Relaxed structures from a DFT study of As on O's site in HfZrO4 (P21)

They can include metastable forms and reference structures, such as a clean host or a free molecule. Learned potentials proposed many of the starting structures, and made any amorphous part.

A periodic cell (AsHf32O127Zr32, charge -1), relaxed in r2SCAN:
192
Lattice="10.1016 -10.1551 -0.0009 -10.1016 -10.1551 0.0009 -10.097 0 -10.5312" pbc="T T T"
Hf -13.976 -15.236 -10.372
Hf -8.938 -15.199 -10.37
Hf -13.956 -10.158 -10.372
Hf -3.857 -10.151 -10.352
Hf -8.922 -10.136 -10.358
Hf -13.99 -5.071 -10.348
Hf -8.918 -5.047 -10.348
O -8 -1.984 -9.997
O -2.915 -12.005 -9.873
O -7.908 -16.994 -9.809
O -12.922 -11.951 -9.836
O -7.894 -11.943 -9.838
O -12.949 -6.875 -9.83
O -7.9 -6.878 -9.841
O -2.87 -6.884 -9.848
O -0.253 -8.81 -9.397
O -5.257 -13.958 -9.324
O -10.289 -13.914 -9.332
O -0.34 -11.435 -9.272
O -15.313 -8.886 -9.304
O -10.296 -8.863 -9.325
O -5.236 -8.879 -9.323
O -10.294 -3.793 -9.319
O -5.23 -3.816 -9.344
O -10.345 -16.421 -9.163
O -5.239 -16.5 -9.117
O -15.274 -11.458 -9.139
O -10.269 -11.392 -9.134
O -5.239 -11.414 -9.122
O -10.28 -6.326 -9.131
O -5.225 -6.343 -9.117
O -12.985 -14.536 -8.624
O -7.959 -14.525 -8.598
O -2.89 -14.534 -8.602
O -13 -9.46 -8.586
O -2.865 -9.46 -8.611
O -7.941 -9.44 -8.606
O -7.941 -4.395 -8.603
As -8.18 -20.01 -8.261
Zr -13.923 -12.74 -8.066
Zr -8.91 -12.661 -8.066
Zr -3.846 -12.67 -8.065
Zr -13.937 -7.568 -8.065
Zr -8.907 -7.586 -8.069
Zr -3.847 -7.615 -8.055
Zr -8.863 -2.425 -8.116
Zr -8.979 -17.594 -8.029
Zr -1.081 -10.111 -7.758
Zr -11.285 -15.177 -7.711
Zr -6.233 -15.211 -7.722
Zr -11.269 -10.131 -7.731
Zr -6.224 -10.135 -7.736
Zr -6.236 -5.051 -7.724
Zr -11.242 -5.02 -7.734
Zr -15.989 -10.221 -7.637
O -12.222 -12.006 -7.205
O -7.196 -11.98 -7.194
O -2.145 -11.97 -7.208
O -12.232 -6.899 -7.194
O -7.196 -6.917 -7.195
O -2.161 -6.869 -7.179
O -7.016 -2.094 -7.23
O -7.225 -17.029 -7.144
O -9.908 -13.922 -6.662
O -4.862 -13.945 -6.67
O -9.902 -8.858 -6.676
O -4.868 -8.878 -6.668
O -9.872 -3.76 -6.669
O -4.82 -3.84 -6.655
O -14.83 -8.836 -6.574
O 0.12 -8.748 -6.564
O -4.847 -16.476 -6.476
O -9.888 -11.394 -6.481
O -4.846 -11.407 -6.465
O -4.847 -6.355 -6.454
O -9.893 -6.315 -6.47
O -9.942 -16.421 -6.442
O -14.837 -11.471 -6.403
O 0.156 -11.4 -6.43
O -7.247 -14.471 -5.959
O -2.184 -14.479 -5.974
O -7.24 -9.409 -5.964
O -2.211 -9.387 -5.975
O -2.202 -4.312 -5.954
O -12.251 -9.437 -5.941
O -7.195 -4.423 -5.907
O 3.037 -9.455 -5.77
Hf -6.211 -17.765 -5.408
Hf -11.262 -12.667 -5.437
Hf -6.21 -12.674 -5.439
Hf -1.168 -12.67 -5.443
Hf -11.266 -7.596 -5.442
Hf -6.22 -7.603 -5.437
Hf -1.188 -7.592 -5.402
Hf -6.215 -2.575 -5.424
Hf -8.915 -15.212 -5.085
Hf -3.865 -15.216 -5.109
Hf -8.92 -10.135 -5.108
Hf -3.861 -10.135 -5.107
Hf 1.219 -10.117 -5.122
Hf -8.927 -5.053 -5.101
Hf -3.879 -5.081 -5.087
Hf -13.938 -10.125 -5.034
O -2.846 -17.021 -4.576
O 2.2 -11.964 -4.604
O -7.897 -11.946 -4.58
O -2.845 -11.934 -4.569
O -7.908 -6.882 -4.564
O 2.203 -6.87 -4.554
O -2.88 -6.869 -4.54
O -2.812 -1.769 -4.53
O -5.239 -13.946 -4.074
O -0.196 -13.938 -4.065
O -10.29 -8.867 -4.084
O -5.244 -8.873 -4.062
O -0.19 -3.795 -4.071
O -0.195 -8.865 -4.036
O 4.884 -8.847 -3.996
O -5.234 -3.811 -4.045
O -5.22 -16.477 -3.869
O -0.182 -16.48 -3.875
O -10.275 -11.412 -3.9
O -5.229 -11.41 -3.868
O -0.159 -11.395 -3.863
O -0.177 -6.332 -3.851
O 4.883 -11.406 -3.85
O -5.249 -6.341 -3.844
O -2.887 -14.507 -3.354
O -2.883 -19.56 -3.336
O -7.94 -14.523 -3.341
O 2.154 -14.52 -3.333
O 2.131 -9.464 -3.303
O -7.945 -9.445 -3.344
O -2.895 -9.439 -3.333
O -2.887 -4.365 -3.337
Zr -3.881 -17.733 -2.783
Zr -8.917 -12.689 -2.824
Zr -3.864 -12.669 -2.807
Zr 1.192 -12.661 -2.811
Zr -8.915 -7.588 -2.818
Zr -3.882 -7.605 -2.781
Zr 1.186 -7.606 -2.783
Zr -3.88 -2.531 -2.79
Zr -6.23 -15.222 -2.474
Zr -1.178 -15.199 -2.478
Zr -11.308 -10.158 -2.514
Zr -6.232 -10.145 -2.473
Zr -1.167 -10.129 -2.478
Zr 3.876 -10.127 -2.459
Zr -6.243 -5.069 -2.45
Zr -1.184 -5.073 -2.462
O -7.197 -11.99 -1.958
O -2.163 -17.025 -1.944
O -2.151 -11.974 -1.934
O 2.901 -11.985 -1.932
O -7.214 -6.91 -1.903
O -2.157 -6.915 -1.92
O 2.915 -6.924 -1.933
O -2.188 -1.825 -1.925
O -9.965 -8.875 -1.468
O -4.863 -13.957 -1.418
O 0.186 -13.941 -1.409
O -4.886 -8.885 -1.385
O 0.183 -8.87 -1.383
O 5.245 -8.87 -1.381
O -4.871 -3.806 -1.391
O 0.181 -3.817 -1.407
O -9.951 -11.467 -1.312
O -4.855 -16.489 -1.202
O 0.207 -16.485 -1.215
O -4.856 -11.418 -1.203
O 0.205 -11.403 -1.205
O 5.235 -11.407 -1.199
O -4.872 -6.35 -1.174
O 0.204 -6.338 -1.192
O -2.198 -14.481 -0.704
O 2.844 -14.476 -0.694
O -7.291 -9.41 -0.713
O -2.195 -9.406 -0.694
O 2.859 -9.408 -0.687
O 7.895 -9.416 -0.728
O -2.21 -4.367 -0.697
O 2.878 -4.381 -0.714
Hf -1.198 -17.738 -0.194
Hf -6.232 -12.72 -0.185
Hf -1.16 -12.673 -0.182
Hf 3.883 -12.678 -0.165
Hf -1.163 -7.598 -0.166
Hf 3.883 -7.609 -0.157
Hf -1.203 -2.557 -0.18
Hf -6.253 -7.631 -0.138
Hf -9.041 -10.177 -0.029

A periodic cell (AsHf32O127Zr32, charge +1), relaxed in r2SCAN:
192
Lattice="10.1016 -10.1551 -0.0009 -10.1016 -10.1551 0.0009 -10.097 0 -10.5312" pbc="T T T"
Hf -19.217 -10.152 -10.527
Hf -13.986 -15.223 -10.387
Hf -8.959 -15.158 -10.41
Hf -13.962 -10.157 -10.351
Hf -8.916 -10.147 -10.362
Hf -3.875 -10.149 -10.37
Hf -13.991 -5.073 -10.353
Hf -8.927 -5.063 -10.362
O -7.908 -16.975 -9.852
O -2.914 -11.997 -9.867
O -2.884 -6.884 -9.853
O -7.931 -1.781 -9.899
O -7.903 -11.963 -9.832
O -12.929 -11.942 -9.83
O -12.952 -6.882 -9.839
O -7.897 -6.861 -9.836
O -10.287 -8.868 -9.35
O -0.278 -8.793 -9.381
O -5.264 -13.958 -9.32
O -10.299 -13.897 -9.333
O -0.34 -11.451 -9.272
O -15.358 -8.896 -9.268
O -5.242 -8.869 -9.322
O -10.277 -3.793 -9.327
O -5.229 -3.8 -9.345
O -10.358 -16.383 -9.199
O -5.242 -16.499 -9.127
O -15.274 -11.447 -9.103
O -10.264 -11.392 -9.127
O -5.247 -11.411 -9.129
O -10.281 -6.332 -9.138
O -5.237 -6.328 -9.13
O -7.986 -14.575 -8.596
O -12.993 -14.541 -8.628
O -2.89 -14.532 -8.612
O -12.996 -9.453 -8.589
O -2.903 -9.472 -8.611
O -7.935 -9.447 -8.608
O -7.927 -4.346 -8.624
Zr -8.944 -17.46 -8.131
Zr -13.916 -12.736 -8.064
Zr -8.912 -12.673 -8.061
Zr -3.872 -12.677 -8.077
As 1.822 -9.825 -8.131
Zr -13.933 -7.566 -8.073
Zr -8.906 -7.597 -8.074
Zr -3.875 -7.594 -8.073
Zr -8.873 -2.456 -8.094
Zr -1.189 -10.181 -7.808
Zr -11.307 -15.176 -7.718
Zr -6.227 -15.202 -7.723
Zr -11.264 -10.139 -7.732
Zr -6.22 -10.135 -7.732
Zr -11.248 -5.039 -7.74
Zr -6.24 -5.049 -7.73
Zr -15.971 -10.218 -7.581
O -7.216 -17.03 -7.162
O -12.21 -12.018 -7.204
O -7.188 -11.986 -7.198
O -2.154 -11.975 -7.214
O -12.234 -6.902 -7.194
O -7.19 -6.916 -7.197
O -2.144 -6.907 -7.199
O -7.037 -2.039 -7.197
O 0.599 -9.013 -6.888
O -9.907 -13.967 -6.664
O -4.859 -13.946 -6.667
O -9.897 -8.872 -6.683
O -4.829 -8.881 -6.659
O -9.878 -3.784 -6.675
O -4.827 -3.83 -6.653
O -14.813 -8.84 -6.567
O -9.938 -16.518 -6.457
O -4.848 -16.477 -6.483
O -9.876 -11.416 -6.472
O -4.835 -11.405 -6.462
O -4.836 -6.351 -6.464
O -9.889 -6.33 -6.476
O -14.822 -11.466 -6.401
O 0.177 -11.428 -6.445
O -7.248 -14.47 -5.965
O -2.183 -14.475 -5.98
O -7.226 -9.411 -5.958
O -2.086 -9.385 -6.008
O -2.203 -4.33 -5.962
O -12.241 -9.447 -5.939
O -7.201 -4.412 -5.916
O 3.057 -9.493 -5.811
Hf -6.196 -17.755 -5.413
Hf -11.255 -12.679 -5.433
Hf -6.207 -12.67 -5.441
Hf -1.158 -12.688 -5.441
Hf -11.264 -7.603 -5.443
Hf -6.209 -7.609 -5.435
Hf -1.242 -7.568 -5.392
Hf -6.201 -2.583 -5.42
Hf -8.913 -15.23 -5.096
Hf -3.863 -15.212 -5.112
Hf 1.272 -10.197 -5.056
Hf -8.913 -10.141 -5.105
Hf -3.838 -10.13 -5.11
Hf -8.924 -5.068 -5.103
Hf -3.89 -5.064 -5.091
Hf -13.92 -10.125 -5.023
O -2.85 -17.018 -4.579
O 2.221 -11.996 -4.567
O -7.88 -11.94 -4.567
O -2.819 -11.909 -4.57
O -7.897 -6.887 -4.565
O -2.855 -6.856 -4.554
O 2.215 -6.876 -4.569
O -2.802 -1.77 -4.528
O -0.127 -8.868 -4.186
O -5.24 -13.934 -4.072
O -0.189 -13.943 -4.067
O -10.279 -8.872 -4.087
O -5.223 -8.875 -4.06
O -0.184 -3.805 -4.077
O 4.877 -8.845 -4.005
O -5.239 -3.817 -4.039
O -5.231 -16.467 -3.879
O -0.184 -16.487 -3.882
O -10.266 -11.42 -3.893
O -5.203 -11.387 -3.86
O 4.895 -11.412 -3.851
O -5.226 -6.343 -3.853
O -0.183 -6.342 -3.862
O -0.135 -11.409 -3.846
O -7.946 -14.53 -3.357
O -2.89 -14.495 -3.363
O -2.849 -9.398 -3.379
O -2.882 -19.55 -3.331
O 2.15 -14.543 -3.325
O 2.157 -9.468 -3.305
O -7.942 -9.447 -3.321
O -2.886 -4.366 -3.348
Zr -3.892 -17.723 -2.793
Zr -8.914 -12.695 -2.825
Zr -3.866 -12.669 -2.802
Zr 1.204 -12.686 -2.783
Zr -8.914 -7.585 -2.82
Zr -3.89 -7.609 -2.769
Zr 1.194 -7.606 -2.808
Zr -3.875 -2.54 -2.788
Zr -6.236 -15.206 -2.471
Zr -1.188 -15.203 -2.492
Zr -11.307 -10.16 -2.523
Zr -6.245 -10.155 -2.458
Zr -1.171 -10.149 -2.49
Zr 3.897 -10.133 -2.453
Zr -6.24 -5.079 -2.451
Zr -1.184 -5.074 -2.471
O -2.175 -17.018 -1.947
O -7.204 -11.983 -1.94
O -2.158 -11.957 -1.933
O 2.903 -11.977 -1.922
O -7.199 -6.928 -1.91
O -2.162 -6.913 -1.934
O 2.899 -6.904 -1.934
O -2.183 -1.826 -1.927
O -9.974 -8.872 -1.465
O -4.872 -13.946 -1.416
O 0.17 -13.941 -1.409
O -4.904 -8.887 -1.375
O 0.166 -8.879 -1.441
O 5.247 -8.864 -1.381
O -4.871 -3.809 -1.387
O 0.173 -3.813 -1.413
O -9.944 -11.454 -1.291
O -4.869 -16.479 -1.211
O 0.204 -16.482 -1.228
O -4.865 -11.414 -1.182
O 0.202 -11.41 -1.197
O 5.239 -11.41 -1.202
O -4.863 -6.352 -1.185
O 0.201 -6.345 -1.206
O -2.205 -14.471 -0.712
O 2.839 -14.465 -0.706
O -2.213 -9.412 -0.71
O 2.857 -9.402 -0.693
O 7.897 -9.42 -0.72
O -2.212 -4.37 -0.703
O 2.847 -4.322 -0.716
O -7.323 -9.411 -0.602
Hf -1.219 -17.729 -0.212
Hf -6.237 -12.691 -0.165
Hf -1.172 -12.663 -0.175
Hf 3.881 -12.678 -0.168
Hf -1.169 -7.61 -0.185
Hf 3.874 -7.605 -0.162
Hf -1.218 -2.569 -0.192
Hf -6.238 -7.625 -0.145

A periodic cell (AsHf32O127Zr32, charge +3), relaxed in r2SCAN:
192
Lattice="10.1016 -10.1551 -0.0009 -10.1016 -10.1551 0.0009 -10.097 0 -10.5312" pbc="T T T"
Hf -13.98 -15.257 -10.397
Hf -8.966 -15.165 -10.422
Hf -13.956 -10.167 -10.374
Hf -8.926 -10.158 -10.356
Hf -3.881 -10.149 -10.375
Hf -8.934 -5.063 -10.362
Hf -13.991 -5.081 -10.349
O -7.897 -16.968 -9.852
O -2.877 -6.922 -9.861
O -12.92 -11.95 -9.83
O -7.906 -11.986 -9.824
O -2.879 -11.963 -9.829
O -12.958 -6.897 -9.826
O -7.896 -6.856 -9.832
O -7.881 -1.733 -9.831
O -5.228 -3.828 -9.354
O -10.033 -19.01 -9.306
O -5.282 -13.961 -9.314
O -10.298 -13.907 -9.326
O -15.392 -8.929 -9.274
O -10.304 -8.873 -9.335
O -5.239 -8.88 -9.329
O -10.285 -3.788 -9.323
O -10.414 -16.405 -9.224
O -0.254 -11.435 -9.216
O -5.237 -16.513 -9.117
O -15.251 -11.494 -9.139
O -10.265 -11.395 -9.116
O -5.24 -11.412 -9.142
O -10.283 -6.332 -9.139
O -5.24 -6.345 -9.139
O -8.038 -14.668 -8.556
O -13.001 -14.571 -8.634
O -2.903 -14.527 -8.61
O -13.049 -9.484 -8.572
O -7.937 -9.444 -8.617
O -2.869 -9.431 -8.626
O -7.929 -4.317 -8.626
Zr -8.918 -17.304 -8.112
Zr -13.881 -12.776 -8.078
Zr -3.905 -12.689 -8.077
Zr -13.94 -7.588 -8.064
Zr -8.914 -7.603 -8.068
Zr -3.878 -7.583 -8.073
Zr -8.899 -2.479 -8.067
Zr -8.924 -12.677 -8.049
Zr -1.283 -10.238 -7.754
As 1.665 -9.61 -7.768
Zr -11.313 -15.164 -7.705
Zr -6.22 -15.195 -7.716
Zr -15.951 -10.297 -7.685
Zr -11.271 -10.138 -7.733
Zr -6.228 -10.139 -7.732
Zr -11.265 -5.051 -7.744
Zr -6.242 -5.06 -7.747
O -12.207 -12.021 -7.207
O -7.19 -12.003 -7.203
O -2.177 -12 -7.191
O -12.25 -6.91 -7.191
O -7.205 -6.902 -7.192
O -2.149 -6.897 -7.188
O -7.076 -1.906 -7.211
O -7.179 -17.011 -7.132
O 0.315 -8.91 -6.77
O -4.857 -13.948 -6.654
O -9.912 -8.872 -6.672
O -4.844 -8.878 -6.667
O -9.904 -3.79 -6.677
O -4.865 -3.809 -6.664
O -9.92 -13.937 -6.647
O -14.948 -8.868 -6.583
O -4.835 -16.478 -6.469
O -9.951 -16.448 -6.452
O -14.822 -11.437 -6.466
O -9.887 -11.402 -6.469
O -4.846 -11.408 -6.464
O -9.903 -6.332 -6.476
O -4.849 -6.339 -6.47
O 0.144 -11.44 -6.403
O 2.741 -9.571 -6.181
O -7.245 -14.473 -5.959
O -2.188 -14.499 -5.972
O -12.284 -9.424 -5.952
O -7.238 -9.414 -5.963
O -2.146 -9.399 -5.981
O -2.23 -4.307 -5.976
O -7.241 -4.352 -5.948
Hf -6.176 -17.69 -5.405
Hf -11.259 -12.671 -5.426
Hf -6.217 -12.675 -5.433
Hf -1.189 -12.735 -5.41
Hf -11.266 -7.605 -5.439
Hf -6.218 -7.612 -5.438
Hf -1.236 -7.573 -5.409
Hf -6.224 -2.58 -5.427
Hf -8.92 -15.21 -5.085
Hf -3.865 -15.206 -5.096
Hf -8.919 -10.142 -5.095
Hf -3.874 -10.139 -5.092
Hf -8.93 -5.081 -5.101
Hf -3.9 -5.065 -5.093
Hf -13.931 -10.129 -5.03
Hf 1.115 -10.259 -4.93
O -2.856 -17.028 -4.556
O -7.895 -11.95 -4.564
O -2.844 -11.935 -4.563
O -7.901 -6.885 -4.564
O -2.851 -6.859 -4.556
O 2.2 -6.887 -4.583
O 2.198 -11.994 -4.545
O -2.826 -1.766 -4.541
O -0.19 -13.968 -4.057
O -5.247 -13.944 -4.062
O -10.298 -8.882 -4.074
O -5.244 -8.874 -4.056
O -0.211 -8.887 -4.092
O 4.817 -8.87 -4.061
O -5.254 -3.813 -4.053
O -0.199 -3.806 -4.069
O -5.247 -16.482 -3.891
O -0.19 -16.504 -3.877
O -10.278 -11.422 -3.879
O -5.229 -11.397 -3.853
O 4.868 -11.419 -3.885
O -5.227 -6.342 -3.858
O -0.183 -6.345 -3.868
O -0.171 -11.443 -3.8
O -2.892 -14.514 -3.35
O 2.187 -9.444 -3.394
O -2.914 -19.574 -3.314
O 2.151 -14.557 -3.325
O -7.952 -14.528 -3.35
O -7.946 -9.454 -3.312
O -2.894 -9.429 -3.346
O -2.898 -4.367 -3.349
Zr -3.883 -17.735 -2.794
Zr -8.92 -12.7 -2.823
Zr -3.873 -12.675 -2.795
Zr 1.208 -12.728 -2.752
Zr -8.914 -7.601 -2.811
Zr -3.886 -7.608 -2.774
Zr 1.18 -7.597 -2.801
Zr -3.879 -2.541 -2.797
Zr -6.246 -15.214 -2.468
Zr -1.196 -15.236 -2.479
Zr -11.308 -10.162 -2.506
Zr -6.239 -10.148 -2.455
Zr 3.891 -10.142 -2.456
Zr -6.234 -5.085 -2.455
Zr -1.192 -5.073 -2.471
Zr -1.207 -10.139 -2.441
O -2.159 -17.073 -1.905
O -7.24 -11.956 -1.9
O -2.175 -11.961 -1.914
O 2.9 -11.971 -1.923
O -7.195 -6.932 -1.907
O -2.16 -6.918 -1.925
O 2.89 -6.91 -1.935
O -2.184 -1.833 -1.921
O -4.88 -13.961 -1.415
O 0.158 -13.97 -1.406
O -9.944 -8.909 -1.44
O -4.89 -8.886 -1.369
O 0.184 -8.884 -1.415
O 5.251 -8.879 -1.397
O -4.876 -3.808 -1.386
O 0.166 -3.812 -1.407
O -9.944 -11.461 -1.271
O -4.871 -16.497 -1.226
O 0.208 -16.511 -1.221
O -4.871 -11.425 -1.189
O 0.197 -11.428 -1.185
O 5.247 -11.411 -1.213
O -4.859 -6.348 -1.187
O 0.201 -6.342 -1.21
O -2.209 -14.489 -0.711
O 2.825 -14.456 -0.705
O -2.202 -9.409 -0.685
O 2.85 -9.416 -0.714
O 7.945 -9.446 -0.667
O -2.214 -4.364 -0.694
O 2.836 -4.319 -0.719
O -7.29 -9.405 -0.581
Hf -1.18 -17.776 -0.187
Hf -6.225 -12.717 -0.175
Hf -1.172 -12.68 -0.173
Hf 3.877 -12.677 -0.175
Hf -6.226 -7.612 -0.152
Hf -1.161 -7.6 -0.174
Hf 3.864 -7.618 -0.167
Hf -1.224 -2.572 -0.177
Hf -9.014 -10.248 -0.01

A periodic cell (AsHf32O127Zr32, atomic moments summing to 0.7 μB), relaxed in r2SCAN:
192
Lattice="10.1016 -10.1551 -0.0009 -10.1016 -10.1551 0.0009 -10.097 0 -10.5312" pbc="T T T"
Hf -13.983 -15.236 -10.388
Hf -8.948 -15.186 -10.388
Hf -13.95 -10.16 -10.378
Hf -3.871 -10.15 -10.361
Hf -8.925 -10.136 -10.361
Hf -13.994 -5.071 -10.355
Hf -8.924 -5.047 -10.355
O -7.984 -1.907 -9.972
O -2.909 -11.996 -9.868
O -2.883 -6.889 -9.857
O -7.921 -16.992 -9.818
O -12.919 -11.954 -9.839
O -7.898 -11.945 -9.84
O -12.95 -6.875 -9.833
O -7.901 -6.867 -9.842
O -0.258 -8.805 -9.386
O -5.231 -3.817 -9.352
O -5.259 -13.956 -9.327
O -10.295 -13.908 -9.335
O -0.327 -11.42 -9.264
O -15.313 -8.89 -9.299
O -10.301 -8.861 -9.331
O -5.245 -8.876 -9.329
O -10.289 -3.784 -9.326
O -10.362 -16.405 -9.182
O -5.246 -16.499 -9.126
O -15.258 -11.465 -9.134
O -10.269 -11.389 -9.136
O -5.241 -11.413 -9.125
O -10.282 -6.322 -9.136
O -5.233 -6.341 -9.128
O -12.991 -14.55 -8.633
O -7.972 -14.533 -8.605
O -2.891 -14.53 -8.61
O -13.014 -9.47 -8.577
O -2.885 -9.46 -8.611
O -7.943 -9.437 -8.611
O -7.935 -4.364 -8.614
As -8.094 -19.943 -8.269
Zr -8.992 -17.534 -8.058
Zr -13.907 -12.76 -8.069
Zr -8.912 -12.66 -8.069
Zr -3.855 -12.67 -8.069
Zr -13.933 -7.557 -8.073
Zr -8.911 -7.585 -8.072
Zr -3.863 -7.607 -8.065
Zr -8.855 -2.429 -8.115
Zr -1.137 -10.114 -7.765
Zr -11.294 -15.169 -7.713
Zr -6.238 -15.202 -7.727
Zr -11.268 -10.131 -7.731
Zr -6.228 -10.134 -7.738
Zr -6.239 -5.055 -7.733
Zr -11.244 -5.017 -7.739
Zr -15.896 -10.233 -7.624
O -12.213 -12.013 -7.21
O -7.195 -11.979 -7.199
O -2.143 -11.963 -7.212
O -12.234 -6.895 -7.195
O -7.2 -6.913 -7.195
O -2.156 -6.884 -7.196
O -7.028 -2.047 -7.213
O -7.239 -17.007 -7.146
O -9.909 -13.926 -6.664
O -4.863 -13.944 -6.673
O -9.902 -8.856 -6.677
O -4.862 -8.878 -6.669
O -9.876 -3.755 -6.679
O -4.833 -3.842 -6.664
O -14.815 -8.831 -6.558
O 0.188 -8.792 -6.641
O -4.857 -16.476 -6.484
O -9.948 -16.427 -6.452
O -9.886 -11.393 -6.479
O -4.846 -11.407 -6.466
O 0.192 -11.386 -6.466
O -4.847 -6.356 -6.462
O -9.896 -6.313 -6.475
O -14.812 -11.487 -6.386
O -7.25 -14.464 -5.965
O -2.185 -14.471 -5.979
O -7.24 -9.409 -5.962
O -2.189 -9.396 -5.979
O -2.21 -4.308 -5.965
O 2.982 -9.464 -5.867
O -12.245 -9.441 -5.936
O -7.206 -4.406 -5.92
Hf -1.158 -12.667 -5.458
Hf -6.218 -17.757 -5.424
Hf -11.257 -12.666 -5.438
Hf -6.213 -12.671 -5.442
Hf -11.266 -7.595 -5.443
Hf -6.22 -7.606 -5.438
Hf -1.186 -7.602 -5.426
Hf -6.218 -2.577 -5.422
Hf -8.916 -15.211 -5.091
Hf -3.868 -15.212 -5.115
Hf -8.921 -10.134 -5.106
Hf -3.866 -10.138 -5.105
Hf 1.206 -10.132 -5.087
Hf -8.928 -5.056 -5.106
Hf -3.88 -5.084 -5.092
Hf -13.923 -10.127 -5.018
O -2.853 -17.02 -4.582
O 2.204 -11.96 -4.588
O -7.896 -11.942 -4.578
O -2.84 -11.936 -4.576
O -7.906 -6.879 -4.562
O -2.861 -6.877 -4.556
O 2.199 -6.873 -4.565
O -2.8 -1.766 -4.52
O -5.242 -13.943 -4.078
O -0.196 -13.938 -4.073
O -10.293 -8.868 -4.082
O -5.247 -8.876 -4.061
O -0.194 -8.868 -4.062
O -5.235 -3.817 -4.051
O -0.192 -3.796 -4.077
O 4.856 -8.857 -4.015
O -5.234 -16.477 -3.883
O -0.187 -16.48 -3.88
O -10.271 -11.414 -3.895
O -5.228 -11.403 -3.862
O -0.162 -11.398 -3.872
O -0.177 -6.336 -3.862
O 4.886 -11.413 -3.847
O -5.238 -6.346 -3.85
O -2.894 -14.509 -3.36
O -2.895 -19.553 -3.326
O -7.944 -14.524 -3.349
O 2.153 -14.523 -3.335
O 2.143 -9.454 -3.321
O -7.95 -9.445 -3.329
O -2.896 -9.44 -3.338
O -2.887 -4.371 -3.346
Zr -3.895 -17.726 -2.795
Zr -8.915 -12.693 -2.827
Zr -3.865 -12.67 -2.811
Zr 1.191 -12.67 -2.808
Zr -8.92 -7.586 -2.82
Zr -3.882 -7.611 -2.784
Zr 1.184 -7.598 -2.791
Zr -3.88 -2.54 -2.79
Zr -6.234 -15.216 -2.479
Zr -1.186 -15.201 -2.486
Zr -11.317 -10.161 -2.521
Zr -6.244 -10.149 -2.461
Zr -1.173 -10.132 -2.48
Zr 3.876 -10.133 -2.459
Zr -6.243 -5.077 -2.457
Zr -1.184 -5.076 -2.472
O -7.201 -11.99 -1.954
O -2.175 -17.027 -1.948
O -2.155 -11.968 -1.937
O 2.896 -11.984 -1.931
O -7.214 -6.92 -1.902
O -2.159 -6.916 -1.925
O 2.904 -6.913 -1.935
O -2.19 -1.828 -1.925
O -9.974 -8.878 -1.468
O -4.869 -13.954 -1.423
O 0.18 -13.944 -1.414
O -4.903 -8.886 -1.383
O 0.179 -8.871 -1.397
O 5.241 -8.87 -1.391
O -4.875 -3.81 -1.395
O 0.175 -3.813 -1.414
O -9.958 -11.463 -1.306
O -4.866 -16.487 -1.214
O 0.199 -16.488 -1.222
O -4.862 -11.419 -1.197
O 0.202 -11.404 -1.211
O 5.234 -11.41 -1.199
O -4.872 -6.353 -1.18
O 0.202 -6.336 -1.2
O -2.203 -14.48 -0.711
O 2.842 -14.477 -0.701
O -2.198 -9.403 -0.698
O 2.853 -9.405 -0.696
O 7.896 -9.424 -0.722
O -2.214 -4.365 -0.704
O 2.863 -4.358 -0.72
O -7.318 -9.422 -0.643
Hf -1.215 -17.736 -0.204
Hf -6.236 -12.714 -0.182
Hf -1.162 -12.672 -0.186
Hf 3.878 -12.68 -0.168
Hf -1.163 -7.595 -0.173
Hf 3.874 -7.608 -0.164
Hf -1.215 -2.565 -0.182
Hf -6.255 -7.628 -0.138
Hf -9.114 -10.175 -0.016
